Relaxed structures: Fm-3m CaF2(111) on Pnma Ca3AsN(110)

6 cells of CaF2(111) on 1 of Ca3AsN(110), with [1-21] along [001]; the film is strained by +0.9% and +0.8% in the plane and −0.8% along its normal. The learned potential PET-MAD placed the film on the substrate, for up to three pairs of terminations. DFT then relaxed up to 6 Å on each side of the interface, with the rest of the substrate held and the rest of the film rigid, and the same atoms of each slab alone.

The interface (18 As, 90 Ca, 72 F and 18 N atoms), relaxed in r2SCAN+rVV10:
198
Lattice="6.6993 0 0 0 11.616 0 0 0 57.6" pbc="T T F"
Ca 6.288 2.009 7.014
Ca 2.179 4.772 6.974
As 3.215 2.034 7.058
Ca 1.976 11.051 7.183
N 0.11 0.193 8.199
N 3.345 5.866 8.332
Ca 5.165 6.952 8.948
Ca 4.697 0.66 9.383
Ca 3.795 3.954 9.526
As 0.128 4.133 9.47
Ca 1.471 1.48 9.642
As 3.205 9.725 9.636
Ca 0.169 9.959 9.716
Ca 1.928 6.864 9.761
N 6.632 7.852 10.757
N 3.402 2.002 10.921
Ca 4.771 8.713 11.961
Ca 6.439 5.832 12.079
As 0.012 0.045 12.238
Ca 3.112 0.061 12.242
Ca 5.226 2.654 12.208
Ca 1.874 3.228 12.284
As 3.343 5.928 12.289
Ca 1.475 8.758 12.48
N 0 3.938 13.586
N 3.35 9.746 13.586
Ca 5.224 10.733 14.693
As 3.356 1.948 14.883
Ca 4.825 4.647 14.888
Ca 3.583 7.788 14.929
Ca 0.234 2.014 14.977
Ca 1.475 5.155 15.019
As 0.006 7.854 15.024
Ca 1.874 10.685 15.214
N 0 0.056 16.321
N 3.35 5.864 16.321
Ca 4.825 1.043 17.427
As 6.693 3.874 17.618
Ca 5.224 6.574 17.623
Ca 3.116 3.94 17.712
Ca 6.466 9.715 17.664
Ca 1.874 7.081 17.753
As 3.343 9.781 17.758
Ca 1.475 0.996 17.949
N 3.35 1.983 19.055
N 0 7.791 19.055
Ca 5.224 2.97 20.162
Ca 3.583 0.025 20.399
As 3.356 5.801 20.352
Ca 0.234 5.867 20.446
Ca 4.825 8.501 20.357
As 0.006 0.092 20.493
Ca 1.475 9.008 20.488
Ca 1.874 2.922 20.683
N 0 3.909 21.79
N 3.35 9.717 21.79
Ca 4.825 4.897 22.896
Ca 6.466 1.952 23.133
As 6.693 7.727 23.087
Ca 5.224 10.427 23.092
As 3.343 2.018 23.227
Ca 3.116 7.794 23.181
Ca 1.874 10.934 23.222
Ca 1.475 4.849 23.418
N 0 0.028 24.524
N 3.35 5.836 24.524
Ca 5.224 6.823 25.631
As 3.374 9.63 25.734
Ca 4.735 0.686 25.775
Ca 3.584 3.893 25.843
Ca 1.415 1.327 25.918
As 6.69 3.95 25.904
Ca 0.268 9.75 26.012
Ca 1.917 6.857 26.143
N 3.277 1.951 27.198
N 0.059 7.747 27.383
Ca 4.756 8.73 28.315
Ca 6.505 5.641 28.413
Ca 5.193 2.516 28.452
As 3.471 5.864 28.482
Ca 2.87 0.006 28.586
As 6.564 11.482 28.617
Ca 1.956 3.325 28.687
Ca 1.544 8.602 29.172
N 3.366 9.724 29.792
N 6.553 3.786 29.926
Ca 4.648 4.524 30.939
Ca 0.417 1.919 31.045
As 3.414 1.919 30.991
Ca 4.654 10.877 31.04
F 4.494 4.4 33.213
F 4.405 11.253 33.346
F 0.65 1.904 33.356
F 4.233 7.749 33.538
F 0.793 9.665 33.533
F 0.866 5.871 33.584
Ca 3.108 1.883 33.929
Ca 6.499 3.955 34.261
Ca 3.096 5.878 34.302
Ca 6.424 7.75 34.34
Ca 3.059 9.618 34.268
Ca 6.459 11.564 34.348
F 2.041 0.043 34.928
F 5.224 1.967 34.926
F 2.101 3.803 34.882
F 5.339 5.845 35.146
F 1.972 7.766 35.086
F 5.325 9.654 35.143
F 6.497 3.847 36.535
F 6.468 0.043 36.583
F 3.092 1.933 36.592
F 3.068 5.794 36.596
F 3.068 9.707 36.593
F 6.46 7.753 36.658
Ca 2.005 0.036 37.35
Ca 5.306 1.954 37.329
Ca 2.006 3.841 37.332
Ca 5.339 5.812 37.395
Ca 1.972 7.753 37.392
Ca 5.324 9.685 37.4
F 4.229 0.01 38.127
F 0.855 1.948 38.13
F 4.237 3.878 38.119
F 0.865 5.786 38.134
F 4.202 7.748 38.132
F 0.862 9.713 38.136
F 1.982 0.007 39.698
F 5.332 1.943 39.698
F 1.982 3.879 39.698
F 5.332 5.815 39.698
F 1.982 7.751 39.698
F 5.332 9.687 39.698
Ca 4.216 0.007 40.466
Ca 0.866 1.943 40.466
Ca 4.216 3.879 40.466
Ca 0.866 5.815 40.466
Ca 4.216 7.751 40.466
Ca 0.866 9.687 40.466
F 6.448 0.006 41.234
F 3.099 1.942 41.234
F 6.448 3.878 41.234
F 3.099 5.814 41.234
F 6.448 7.75 41.234
F 3.099 9.686 41.234
F 4.215 0.007 42.807
F 0.866 1.943 42.807
F 4.215 3.879 42.807
F 0.866 5.815 42.807
F 4.215 7.751 42.807
F 0.866 9.687 42.807
Ca 6.449 0.007 43.575
Ca 3.099 1.943 43.575
Ca 6.449 3.879 43.575
Ca 3.099 5.815 43.575
Ca 6.449 7.751 43.575
Ca 3.099 9.687 43.575
F 1.982 0.006 44.343
F 5.332 1.942 44.343
F 1.982 3.878 44.343
F 5.332 5.814 44.343
F 1.982 7.75 44.343
F 5.332 9.686 44.343
F 6.448 0.004 45.916
F 3.098 1.94 45.916
F 6.448 3.876 45.916
F 3.098 5.812 45.916
F 6.448 7.748 45.916
F 3.098 9.684 45.916
Ca 1.978 0.005 46.688
Ca 5.328 1.941 46.688
Ca 1.978 3.877 46.688
Ca 5.328 5.813 46.688
Ca 1.978 7.749 46.688
Ca 5.328 9.685 46.688
F 4.214 0.003 47.457
F 0.865 1.939 47.457
F 4.214 3.875 47.457
F 0.865 5.811 47.457
F 4.214 7.747 47.457
F 0.865 9.683 47.457
F 1.986 0.004 49.004
F 5.336 1.94 49.004
F 1.986 3.876 49.004
F 5.336 5.812 49.004
F 1.986 7.748 49.004
F 5.336 9.684 49.004
Ca 4.217 0.002 49.78
Ca 0.867 1.938 49.78
Ca 4.217 3.874 49.78
Ca 0.867 5.81 49.78
Ca 4.217 7.746 49.78
Ca 0.867 9.682 49.78
F 6.451 0.003 50.575
F 3.101 1.939 50.575
F 6.451 3.875 50.575
F 3.101 5.811 50.575
F 6.451 7.747 50.575
F 3.101 9.683 50.575

The strained slab of Fm-3m CaF2(111) alone (36 Ca and 72 F atoms), relaxed in r2SCAN+rVV10:
108
Lattice="6.6993 0 0 0 11.616 0 0 0 30.24" pbc="T T F"
F 4.2 0.027 6.568
F 0.85 1.963 6.568
F 4.2 3.899 6.568
F 0.85 5.835 6.568
F 4.2 7.771 6.568
F 0.85 9.707 6.568
Ca 6.432 0.025 7.36
Ca 3.082 1.962 7.36
Ca 6.432 3.897 7.36
Ca 3.082 5.833 7.36
Ca 6.432 7.769 7.36
Ca 3.082 9.706 7.36
F 1.966 0.025 8.137
F 5.315 1.961 8.137
F 1.966 3.897 8.137
F 5.315 5.833 8.137
F 1.966 7.769 8.137
F 5.315 9.705 8.137
F 6.43 0.025 9.682
F 3.08 1.961 9.682
F 6.43 3.897 9.682
F 3.08 5.833 9.682
F 6.43 7.769 9.682
F 3.08 9.705 9.682
Ca 1.963 0.024 10.452
Ca 5.312 1.96 10.452
Ca 1.963 3.896 10.452
Ca 5.312 5.832 10.452
Ca 1.963 7.768 10.452
Ca 5.312 9.704 10.452
F 4.196 0.024 11.223
F 0.846 1.96 11.223
F 4.196 3.896 11.223
F 0.846 5.832 11.223
F 4.196 7.768 11.223
F 0.846 9.704 11.223
F 1.96 0.024 12.796
F 5.31 1.96 12.796
F 1.96 3.896 12.796
F 5.31 5.832 12.796
F 1.96 7.768 12.796
F 5.31 9.704 12.796
Ca 4.194 0.024 13.564
Ca 0.844 1.96 13.564
Ca 4.194 3.896 13.564
Ca 0.844 5.832 13.564
Ca 4.194 7.768 13.564
Ca 0.844 9.704 13.564
F 6.426 0.022 14.332
F 3.077 1.958 14.332
F 6.426 3.894 14.332
F 3.077 5.831 14.332
F 6.426 7.766 14.332
F 3.077 9.703 14.332
F 4.193 0.024 15.904
F 0.844 1.96 15.904
F 4.193 3.896 15.904
F 0.844 5.832 15.904
F 4.193 7.768 15.904
F 0.844 9.704 15.904
Ca 6.427 0.024 16.672
Ca 3.077 1.96 16.672
Ca 6.427 3.896 16.672
Ca 3.077 5.832 16.672
Ca 6.427 7.768 16.672
Ca 3.077 9.704 16.672
F 1.96 0.022 17.44
F 5.31 1.958 17.44
F 1.96 3.894 17.44
F 5.31 5.831 17.44
F 1.96 7.766 17.44
F 5.31 9.703 17.44
F 6.426 0.021 19.014
F 3.076 1.957 19.014
F 6.426 3.893 19.014
F 3.076 5.829 19.014
F 6.426 7.765 19.014
F 3.076 9.701 19.014
Ca 1.956 0.022 19.786
Ca 5.306 1.958 19.786
Ca 1.956 3.894 19.786
Ca 5.306 5.83 19.786
Ca 1.956 7.766 19.786
Ca 5.306 9.702 19.786
F 4.192 0.02 20.555
F 0.843 1.956 20.555
F 4.192 3.892 20.555
F 0.843 5.828 20.555
F 4.192 7.764 20.555
F 0.843 9.7 20.555
F 1.964 0.021 22.102
F 5.314 1.957 22.102
F 1.964 3.893 22.102
F 5.314 5.829 22.102
F 1.964 7.765 22.102
F 5.314 9.701 22.102
Ca 4.195 0.019 22.877
Ca 0.845 1.955 22.877
Ca 4.195 3.891 22.877
Ca 0.845 5.827 22.877
Ca 4.195 7.763 22.877
Ca 0.845 9.699 22.877
F 6.429 0.02 23.672
F 3.079 1.956 23.672
F 6.429 3.892 23.672
F 3.079 5.828 23.672
F 6.429 7.764 23.672
F 3.079 9.7 23.672

The interface (18 As, 90 Ca, 72 F and 18 N atoms), relaxed in r2SCAN+rVV10:
198
Lattice="6.6993 0 0 0 11.616 0 0 0 57.6" pbc="T T F"
Ca 2.893 4.901 6.813
As 3.323 2.11 7.284
Ca 6.506 2.101 7.364
Ca 4.428 11.029 7.446
N 6.348 0.128 8.382
N 3.537 5.907 8.542
Ca 5.571 6.505 9.211
Ca 1.729 1.141 9.716
Ca 0.223 9.886 9.728
Ca 3.531 3.939 9.805
As 0.072 3.805 9.948
As 3.271 9.95 9.946
Ca 2.235 7.081 9.952
Ca 5.044 0.949 10.097
N 0.052 7.795 10.91
N 3.346 2.026 11.242
Ca 4.846 8.756 12.162
Ca 6.551 5.821 12.333
Ca 5.183 2.758 12.545
As 0.003 11.6 12.501
Ca 3.079 0.074 12.551
Ca 1.874 3.228 12.55
As 3.343 5.928 12.555
Ca 1.475 8.758 12.746
N 0 3.938 13.852
N 3.35 9.746 13.852
Ca 5.224 10.733 14.959
As 3.356 1.948 15.149
Ca 0.234 2.014 15.243
Ca 4.825 4.647 15.154
Ca 3.583 7.788 15.195
Ca 1.475 5.155 15.285
As 0.006 7.854 15.29
Ca 1.874 10.685 15.48
N 0 0.056 16.587
N 3.35 5.864 16.587
Ca 4.825 1.043 17.693
As 6.693 3.874 17.884
Ca 5.224 6.574 17.889
Ca 6.466 9.715 17.93
Ca 3.116 3.94 17.978
Ca 1.874 7.081 18.019
As 3.343 9.781 18.024
Ca 1.475 0.996 18.215
N 3.35 1.983 19.321
N 0 7.791 19.321
Ca 5.224 2.97 20.428
As 3.356 5.801 20.618
Ca 4.825 8.501 20.623
Ca 3.583 0.025 20.665
Ca 0.234 5.867 20.712
As 0.006 0.092 20.759
Ca 1.475 9.008 20.754
Ca 1.874 2.922 20.949
N 0 3.909 22.056
N 3.35 9.717 22.056
Ca 4.825 4.897 23.162
Ca 6.466 1.952 23.399
As 6.693 7.727 23.353
Ca 3.116 7.794 23.447
Ca 5.224 10.427 23.358
As 3.343 2.018 23.493
Ca 1.874 10.934 23.488
Ca 1.475 4.849 23.684
N 0 0.028 24.79
N 3.35 5.836 24.79
Ca 5.224 6.823 25.897
As 3.353 9.686 26.024
Ca 1.581 1.21 26.062
Ca 3.629 3.897 26.08
Ca 4.912 0.787 26.155
As 6.695 3.945 26.172
Ca 0.189 9.758 26.286
Ca 1.871 6.834 26.457
N 3.352 1.96 27.445
N 6.69 7.798 27.731
Ca 1.677 3.102 28.56
Ca 4.539 8.588 28.605
As 3.463 5.694 28.668
As 6.582 0.09 28.807
Ca 3.059 0.059 28.858
Ca 4.967 2.857 28.937
Ca 6.475 5.725 28.901
Ca 1.26 8.991 29.44
N 3.279 9.706 30.094
N 0.389 3.913 30.299
Ca 0.276 1.904 31.245
Ca 2.411 4.632 31.183
As 3.423 1.926 31.331
Ca 4.466 10.768 31.524
F 6.069 9.995 33.209
F 3.297 4.607 33.363
F 0.084 2.077 33.552
F 0.018 6.132 33.654
F 3.317 7.989 33.727
F 3.477 11.553 33.757
Ca 2.359 2.09 34.181
Ca 5.581 4.172 34.185
Ca 5.51 7.97 34.412
Ca 5.588 0.265 34.496
Ca 2.172 6.142 34.509
Ca 2.323 9.85 34.519
F 1.096 0.086 35.108
F 4.48 2.261 35.077
F 1.169 4.08 35.069
F 4.464 6.042 35.211
F 1.006 8.126 35.178
F 4.523 9.849 35.332
F 2.247 2.12 36.633
F 5.609 4.099 36.645
F 2.194 6.073 36.749
F 5.587 0.284 36.752
F 5.589 7.937 36.785
F 2.248 9.905 36.795
Ca 1.11 4.071 37.434
Ca 1.139 0.249 37.494
Ca 4.463 2.204 37.469
Ca 4.485 6.019 37.502
Ca 1.091 7.981 37.541
Ca 4.478 9.901 37.563
F 3.344 4.093 38.235
F 3.359 0.253 38.269
F 0.016 2.18 38.255
F 0.003 6.006 38.275
F 3.346 7.962 38.281
F 0.004 9.931 38.273
F 1.119 0.231 39.834
F 4.468 2.167 39.834
F 1.119 4.103 39.834
F 4.468 6.039 39.834
F 1.119 7.975 39.834
F 4.468 9.911 39.834
Ca 3.352 0.231 40.602
Ca 0.003 2.167 40.602
Ca 3.352 4.103 40.602
Ca 0.003 6.039 40.602
Ca 3.352 7.975 40.602
Ca 0.003 9.911 40.602
F 5.585 0.23 41.37
F 2.235 2.166 41.37
F 5.585 4.101 41.37
F 2.235 6.037 41.37
F 5.585 7.973 41.37
F 2.235 9.909 41.37
F 3.352 0.231 42.943
F 0.002 2.167 42.943
F 3.352 4.103 42.943
F 0.002 6.039 42.943
F 3.352 7.975 42.943
F 0.002 9.911 42.943
Ca 5.585 0.231 43.711
Ca 2.236 2.167 43.711
Ca 5.585 4.103 43.711
Ca 2.236 6.039 43.711
Ca 5.585 7.975 43.711
Ca 2.236 9.911 43.711
F 1.119 0.23 44.479
F 4.468 2.166 44.479
F 1.119 4.101 44.479
F 4.468 6.037 44.479
F 1.119 7.973 44.479
F 4.468 9.909 44.479
F 5.585 0.228 46.052
F 2.235 2.164 46.052
F 5.585 4.1 46.052
F 2.235 6.036 46.052
F 5.585 7.972 46.052
F 2.235 9.908 46.052
Ca 1.115 0.229 46.824
Ca 4.464 2.165 46.824
Ca 1.115 4.101 46.824
Ca 4.464 6.037 46.824
Ca 1.115 7.973 46.824
Ca 4.464 9.909 46.824
F 3.351 0.227 47.593
F 0.001 2.163 47.593
F 3.351 4.099 47.593
F 0.001 6.035 47.593
F 3.351 7.971 47.593
F 0.001 9.907 47.593
F 1.123 0.228 49.14
F 4.472 2.164 49.14
F 1.123 4.1 49.14
F 4.472 6.036 49.14
F 1.123 7.972 49.14
F 4.472 9.908 49.14
Ca 3.353 0.226 49.916
Ca 0.004 2.162 49.916
Ca 3.353 4.098 49.916
Ca 0.004 6.034 49.916
Ca 3.353 7.97 49.916
Ca 0.004 9.906 49.916
F 5.588 0.227 50.711
F 2.238 2.163 50.711
F 5.588 4.099 50.711
F 2.238 6.035 50.711
F 5.588 7.971 50.711
F 2.238 9.907 50.711
